Relaxed structures from a DFT study of interstitial H in GaN (P63mc)

They can include metastable forms and reference structures, such as a clean host or a free molecule. Learned potentials proposed many of the starting structures, and made any amorphous part.

A periodic cell (Ga78HN78, charge +1), relaxed in HSE06:
157
Lattice="11.1438 -2.7574 5.1846 -1.592 -8.2721 10.3692 6.3679 -5.5148 -10.3692" pbc="T T T"
N 7.958 -6.426 -8.417
Ga 6.367 -7.347 -7.777
N 9.552 -7.352 -5.825
N 12.738 -7.351 -5.826
N 6.369 -7.342 -5.826
N 4.767 -4.601 -5.784
Ga 6.383 -9.181 -5.208
Ga 4.774 -6.442 -5.168
Ga 7.965 -6.441 -5.168
Ga 11.143 -6.433 -5.187
N 6.392 -9.172 -3.255
N 9.556 -9.19 -3.234
N 12.737 -9.189 -3.234
N 15.919 -9.183 -3.236
N 4.776 -6.44 -3.22
N 7.965 -6.433 -3.221
N 11.144 -6.435 -3.234
N 3.182 -3.683 -3.22
N 6.367 -3.678 -3.22
Ga 4.776 -10.014 -2.683
Ga 7.969 -10.105 -2.599
Ga 11.147 -10.109 -2.595
Ga 14.324 -10.111 -2.599
Ga 9.556 -7.354 -2.59
Ga 12.73 -7.353 -2.594
Ga 6.376 -7.341 -2.586
Ga 4.776 -4.599 -2.587
Ga 7.962 -4.594 -2.591
Ga 15.865 -7.384 -2.53
N 6.402 -12.887 -0.697
Ga 4.775 -11.949 -0.733
N 4.776 -10.071 -0.697
N 7.956 -10.113 -0.644
N 11.142 -10.108 -0.641
N 14.328 -10.103 -0.646
N 3.182 -7.356 -0.636
N 6.367 -7.359 -0.635
N 9.551 -7.356 -0.637
N 12.736 -7.351 -0.64
N 4.774 -4.598 -0.635
N 7.954 -4.6 -0.64
N 11.146 -4.604 -0.646
N 3.179 -1.837 -0.635
Ga 7.965 -11.941 0.001
Ga 11.14 -11.943 -0.001
Ga 14.314 -11.938 -0.023
Ga 6.376 -9.191 0.003
Ga 9.552 -9.191 0
Ga 12.733 -9.189 -0.002
Ga 4.775 -6.435 0.001
Ga 7.959 -6.437 0
Ga 11.142 -6.44 -0.001
Ga 14.32 -6.434 0.017
Ga 3.184 -3.679 -0.001
Ga 6.365 -3.678 -0.001
Ga 9.55 -3.695 -0.022
Ga 1.588 -0.927 0
H 4.782 -11.944 1.207
N 14.304 -11.929 1.93
N 9.545 -3.707 1.93
N 9.542 -14.702 1.953
N 7.953 -11.95 1.954
N 11.14 -11.945 1.953
N 3.191 -9.196 1.951
N 6.362 -9.197 1.955
N 9.545 -9.195 1.954
N 12.729 -9.187 1.953
N 1.59 -6.435 1.958
N 4.777 -6.436 1.954
N 7.958 -6.442 1.953
N 11.141 -6.439 1.954
N 3.185 -3.676 1.951
N 6.367 -3.677 1.953
N 4.776 -11.949 2.211
Ga 9.555 -12.866 2.594
Ga 12.727 -12.863 2.586
Ga 7.959 -10.111 2.601
Ga 11.14 -10.108 2.593
Ga 14.316 -10.095 2.596
Ga 6.369 -7.351 2.594
Ga 9.55 -7.358 2.593
Ga 12.73 -7.354 2.598
Ga 3.184 -7.349 2.587
Ga 1.594 -4.592 2.583
Ga 4.775 -4.597 2.59
Ga 7.949 -4.611 2.59
Ga 11.142 -4.606 2.586
Ga 3.183 -1.844 2.591
Ga 6.349 -1.841 2.589
Ga 6.423 -12.898 2.659
Ga 4.777 -10.048 2.659
N 14.293 -15.645 4.486
N 9.554 -12.865 4.549
N 12.74 -12.869 4.541
N 1.601 -10.116 4.543
N 11.144 -10.11 4.548
N 3.19 -7.356 4.539
N 6.372 -7.354 4.548
N 9.553 -7.353 4.548
N 1.599 -4.591 4.535
N 4.779 -4.596 4.543
N 7.963 -4.595 4.545
N 11.144 -4.592 4.542
N 6.381 -12.871 4.588
N 4.779 -10.098 4.589
N 7.961 -10.11 4.554
N 12.734 -7.353 4.551
Ga 12.729 -14.701 5.182
Ga 4.777 -11.949 5.203
Ga 7.972 -11.943 5.206
Ga 11.145 -11.946 5.185
Ga 14.32 -11.947 5.184
Ga 3.179 -9.185 5.2
Ga 6.379 -9.185 5.206
Ga 9.554 -9.19 5.189
Ga 12.733 -9.191 5.187
Ga 1.609 -6.425 5.16
Ga 4.78 -6.433 5.18
Ga 7.963 -6.435 5.185
Ga 11.142 -6.436 5.185
Ga 3.191 -3.675 5.181
Ga 6.368 -3.676 5.181
Ga 9.554 -3.684 5.181
N 12.741 -14.71 7.134
N 11.151 -11.949 7.142
N 3.18 -9.189 7.149
N 9.555 -9.19 7.147
N 1.621 -6.423 7.113
N 4.782 -6.431 7.134
N 7.965 -6.434 7.141
N 11.142 -6.428 7.142
N 7.966 -11.943 7.156
N 6.373 -9.191 7.156
Ga 0.083 -7.4 7.686
Ga 9.557 -12.872 7.773
Ga 12.741 -12.87 7.777
Ga 1.599 -10.124 7.783
Ga 4.775 -10.111 7.777
Ga 7.966 -10.106 7.79
Ga 11.144 -10.11 7.781
Ga 3.202 -7.351 7.778
Ga 9.555 -7.353 7.781
Ga 6.37 -7.348 7.772
N 4.767 -10.112 9.728
N 11.143 -10.11 9.749
N 9.553 -7.354 9.749
N 3.18 -7.35 9.732
N 6.361 -7.347 9.723
N 7.963 -10.108 9.755
Ga 11.146 -11.966 10.347
Ga 6.35 -9.184 10.347
Ga 3.18 -9.19 10.369
Ga 9.553 -9.191 10.377
N 11.148 -11.979 12.3
N 6.337 -9.181 12.299
N 9.552 -9.191 12.409
Ga 7.876 -10.158 12.869

A periodic cell (Ga78HN78, charge -1), relaxed in HSE06:
157
Lattice="11.1438 -2.7574 5.1846 -1.592 -8.2721 10.3692 6.3679 -5.5148 -10.3692" pbc="T T T"
N 7.956 -6.441 -8.414
Ga 6.369 -7.354 -7.779
N 6.373 -7.35 -5.827
N 9.555 -7.352 -5.829
N 12.739 -7.346 -5.829
N 4.777 -4.593 -5.821
Ga 6.356 -9.19 -5.199
Ga 4.783 -6.433 -5.184
Ga 7.964 -6.442 -5.175
Ga 11.144 -6.436 -5.181
N 6.355 -9.183 -3.257
N 9.554 -9.194 -3.253
N 12.752 -9.181 -3.256
N 15.922 -9.191 -3.232
N 4.775 -6.432 -3.23
N 7.965 -6.444 -3.222
N 11.139 -6.44 -3.225
N 3.182 -3.679 -3.231
N 6.369 -3.682 -3.225
Ga 4.78 -10.109 -2.596
Ga 7.95 -10.103 -2.623
Ga 11.158 -10.104 -2.621
Ga 14.328 -10.107 -2.593
Ga 6.366 -7.355 -2.593
Ga 9.554 -7.375 -2.568
Ga 12.735 -7.354 -2.592
Ga 15.917 -7.352 -2.592
Ga 4.774 -4.596 -2.592
Ga 7.963 -4.604 -2.589
N 7.89 -10.068 -0.71
N 11.218 -10.07 -0.708
N 6.406 -12.846 -0.622
N 4.761 -10.109 -0.64
N 14.348 -10.108 -0.64
N 3.18 -7.353 -0.638
N 9.555 -7.395 -0.619
N 6.358 -7.339 -0.64
N 12.746 -7.338 -0.639
N 4.773 -4.594 -0.638
N 7.967 -4.61 -0.635
N 11.143 -4.602 -0.634
N 3.177 -1.854 -0.642
Ga 4.802 -11.949 -0.001
Ga 8.068 -11.887 0.032
Ga 11.039 -11.889 0.032
Ga 14.303 -11.949 -0.001
Ga 9.554 -9.316 0.033
Ga 3.182 -9.193 0.004
Ga 6.353 -9.182 -0.017
Ga 12.754 -9.181 -0.014
Ga 7.974 -6.458 -0.001
Ga 11.132 -6.453 0.002
Ga 4.772 -6.431 -0.004
Ga 14.329 -6.427 0
Ga 3.178 -3.68 -0.003
Ga 6.376 -3.688 -0.002
Ga 9.552 -3.677 -0.001
Ga 1.607 -0.895 -0.002
H 9.552 -11.029 0.678
N 9.553 -14.703 1.945
N 6.371 -9.192 1.946
N 12.733 -9.193 1.949
N 4.767 -11.951 1.957
N 7.917 -11.973 2.011
N 11.185 -11.974 2.011
N 14.335 -11.95 1.955
N 3.186 -9.191 1.958
N 9.552 -9.141 2.012
N 1.59 -6.435 1.953
N 4.776 -6.434 1.951
N 7.957 -6.424 1.955
N 11.149 -6.422 1.959
N 3.182 -3.677 1.951
N 6.368 -3.673 1.952
N 9.557 -3.677 1.954
Ga 6.349 -12.88 2.611
Ga 9.551 -12.856 2.593
Ga 12.755 -12.879 2.609
Ga 4.784 -10.113 2.588
Ga 7.97 -10.116 2.594
Ga 11.132 -10.117 2.592
Ga 14.323 -10.112 2.588
Ga 3.185 -7.353 2.587
Ga 6.373 -7.356 2.585
Ga 12.732 -7.357 2.589
Ga 9.552 -7.328 2.61
Ga 1.59 -4.596 2.588
Ga 4.777 -4.594 2.585
Ga 7.962 -4.591 2.588
Ga 11.154 -4.588 2.593
Ga 3.187 -1.833 2.585
Ga 6.369 -1.83 2.585
N 14.34 -15.624 4.549
N 1.591 -10.106 4.541
N 4.782 -10.113 4.543
N 3.185 -7.353 4.537
N 6.371 -7.352 4.54
N 12.731 -7.357 4.546
N 1.588 -4.595 4.537
N 4.78 -4.593 4.536
N 7.966 -4.592 4.542
N 11.154 -4.586 4.549
N 6.359 -12.877 4.568
N 9.548 -12.872 4.557
N 12.742 -12.874 4.565
N 7.957 -10.108 4.557
N 11.142 -10.111 4.556
N 9.551 -7.336 4.568
Ga 12.744 -14.71 5.187
Ga 7.956 -11.95 5.185
Ga 11.142 -11.953 5.181
Ga 4.775 -11.949 5.191
Ga 3.187 -9.196 5.17
Ga 6.369 -9.187 5.189
Ga 9.55 -9.185 5.181
Ga 12.731 -9.194 5.183
Ga 1.589 -6.436 5.173
Ga 4.778 -6.433 5.173
Ga 7.954 -6.428 5.192
Ga 11.147 -6.424 5.188
Ga 3.184 -3.676 5.173
Ga 6.375 -3.67 5.17
Ga 9.559 -3.674 5.183
N 12.735 -14.707 7.14
N 11.141 -11.952 7.139
N 7.958 -11.949 7.144
N 3.186 -9.212 7.113
N 6.365 -9.186 7.144
N 9.547 -9.191 7.138
N 1.595 -6.433 7.115
N 4.775 -6.434 7.116
N 7.949 -6.433 7.145
N 11.139 -6.436 7.142
Ga 3.185 -7.368 7.747
Ga 9.549 -12.873 7.78
Ga 12.734 -12.868 7.773
Ga 1.594 -10.111 7.774
Ga 4.776 -10.113 7.777
Ga 7.955 -10.109 7.78
Ga 11.138 -10.112 7.772
Ga 9.542 -7.354 7.775
Ga 0.019 -7.341 7.797
Ga 6.35 -7.344 7.801
N 4.787 -10.13 9.73
N 7.956 -10.108 9.735
N 11.139 -10.112 9.724
N 3.186 -7.437 9.66
N 9.539 -7.354 9.727
N 6.333 -7.335 9.749
Ga 11.141 -11.949 10.37
Ga 3.186 -9.213 10.352
Ga 6.359 -9.173 10.369
Ga 9.55 -9.191 10.371
N 11.15 -11.939 12.325
N 6.379 -9.199 12.327
N 9.561 -9.192 12.326
Ga 7.97 -10.112 12.962

A periodic cell (Ga78HN78, net moment 1 μB), relaxed in HSE06:
157
Lattice="11.1438 -2.7574 5.1846 -1.592 -8.2721 10.3692 6.3679 -5.5148 -10.3692" pbc="T T T"
N 7.958 -6.438 -8.417
Ga 6.367 -7.355 -7.78
N 6.37 -7.353 -5.826
N 9.553 -7.352 -5.826
N 12.737 -7.351 -5.827
N 4.776 -4.595 -5.824
Ga 6.366 -9.191 -5.191
Ga 4.779 -6.434 -5.187
Ga 7.961 -6.437 -5.184
Ga 11.144 -6.436 -5.185
N 6.366 -9.189 -3.239
N 9.553 -9.191 -3.238
N 12.741 -9.189 -3.239
N 15.92 -9.192 -3.233
N 4.776 -6.434 -3.233
N 7.961 -6.436 -3.231
N 11.144 -6.435 -3.231
N 3.184 -3.677 -3.233
N 6.368 -3.678 -3.231
Ga 4.779 -10.111 -2.596
Ga 7.958 -10.108 -2.608
Ga 11.148 -10.109 -2.607
Ga 14.328 -10.11 -2.595
Ga 6.368 -7.353 -2.595
Ga 9.553 -7.355 -2.594
Ga 12.736 -7.353 -2.595
Ga 15.917 -7.354 -2.594
Ga 4.776 -4.596 -2.594
Ga 7.96 -4.597 -2.594
N 7.943 -10.099 -0.661
N 11.164 -10.1 -0.661
N 6.371 -12.866 -0.64
N 4.774 -10.111 -0.641
N 14.333 -10.11 -0.641
N 3.184 -7.353 -0.64
N 9.553 -7.356 -0.639
N 6.367 -7.35 -0.641
N 12.739 -7.35 -0.64
N 4.776 -4.595 -0.64
N 7.962 -4.597 -0.64
N 11.145 -4.596 -0.64
N 3.183 -1.842 -0.641
Ga 4.778 -11.949 -0.003
Ga 7.968 -11.945 -0.009
Ga 11.137 -11.945 -0.008
Ga 14.327 -11.949 -0.003
Ga 3.185 -9.191 0
Ga 6.363 -9.188 -0.006
Ga 9.553 -9.2 -0.008
Ga 12.743 -9.188 -0.005
Ga 4.776 -6.433 -0.003
Ga 7.961 -6.436 -0.003
Ga 11.144 -6.435 -0.002
Ga 14.329 -6.432 -0.002
Ga 3.183 -3.678 -0.003
Ga 6.37 -3.679 -0.003
Ga 9.553 -3.677 -0.003
Ga 1.594 -0.918 -0.003
H 9.553 -11.029 0.906
N 9.552 -14.707 1.95
N 7.943 -11.959 1.97
N 11.16 -11.959 1.97
N 4.772 -11.95 1.952
N 14.332 -11.949 1.952
N 3.185 -9.192 1.953
N 6.367 -9.191 1.95
N 9.552 -9.172 1.97
N 12.737 -9.191 1.951
N 1.592 -6.435 1.953
N 4.776 -6.434 1.951
N 7.959 -6.43 1.952
N 11.147 -6.43 1.953
N 3.184 -3.677 1.951
N 6.368 -3.676 1.951
N 9.554 -3.677 1.952
Ga 6.353 -12.877 2.598
Ga 9.552 -12.874 2.598
Ga 12.751 -12.876 2.597
Ga 4.776 -10.111 2.59
Ga 7.955 -10.107 2.598
Ga 11.15 -10.107 2.598
Ga 14.329 -10.111 2.59
Ga 3.185 -7.353 2.589
Ga 6.369 -7.352 2.589
Ga 12.737 -7.353 2.59
Ga 9.553 -7.335 2.598
Ga 1.592 -4.596 2.589
Ga 4.777 -4.595 2.588
Ga 7.96 -4.593 2.589
Ga 11.147 -4.593 2.59
Ga 3.184 -1.839 2.589
Ga 6.369 -1.838 2.588
N 14.33 -15.626 4.544
N 9.552 -12.869 4.549
N 12.739 -12.87 4.55
N 1.593 -10.11 4.543
N 4.778 -10.111 4.543
N 7.96 -10.11 4.549
N 11.145 -10.11 4.549
N 3.185 -7.353 4.543
N 6.37 -7.353 4.543
N 12.736 -7.354 4.544
N 1.592 -4.595 4.542
N 4.778 -4.595 4.542
N 7.962 -4.595 4.543
N 11.146 -4.594 4.544
N 6.365 -12.87 4.551
N 9.552 -7.348 4.55
Ga 12.738 -14.708 5.184
Ga 11.145 -11.95 5.183
Ga 4.775 -11.949 5.185
Ga 7.958 -11.95 5.184
Ga 3.185 -9.193 5.178
Ga 6.367 -9.19 5.184
Ga 9.552 -9.189 5.183
Ga 12.737 -9.191 5.184
Ga 1.592 -6.435 5.178
Ga 4.777 -6.434 5.178
Ga 7.959 -6.432 5.184
Ga 11.146 -6.432 5.184
Ga 3.185 -3.676 5.178
Ga 6.37 -3.675 5.178
Ga 9.554 -3.677 5.182
N 12.735 -14.707 7.137
N 7.96 -11.95 7.138
N 11.144 -11.95 7.137
N 3.185 -9.197 7.13
N 6.368 -9.191 7.138
N 9.551 -9.192 7.137
N 1.593 -6.434 7.131
N 4.777 -6.435 7.131
N 7.959 -6.434 7.138
N 11.143 -6.435 7.138
Ga 9.552 -12.868 7.775
Ga 12.736 -12.868 7.774
Ga 1.593 -10.111 7.773
Ga 4.776 -10.111 7.774
Ga 7.96 -10.111 7.775
Ga 11.143 -10.111 7.773
Ga 0.003 -7.352 7.774
Ga 3.185 -7.357 7.762
Ga 6.367 -7.352 7.775
Ga 9.551 -7.354 7.774
N 4.779 -10.114 9.729
N 7.961 -10.11 9.729
N 11.144 -10.111 9.727
N 3.185 -7.375 9.708
N 6.367 -7.352 9.73
N 9.551 -7.354 9.728
Ga 11.145 -11.949 10.366
Ga 3.185 -9.199 10.363
Ga 6.368 -9.191 10.366
Ga 9.552 -9.192 10.366
N 11.146 -11.947 12.321
N 6.372 -9.195 12.321
N 9.554 -9.192 12.321
Ga 7.963 -10.113 12.959
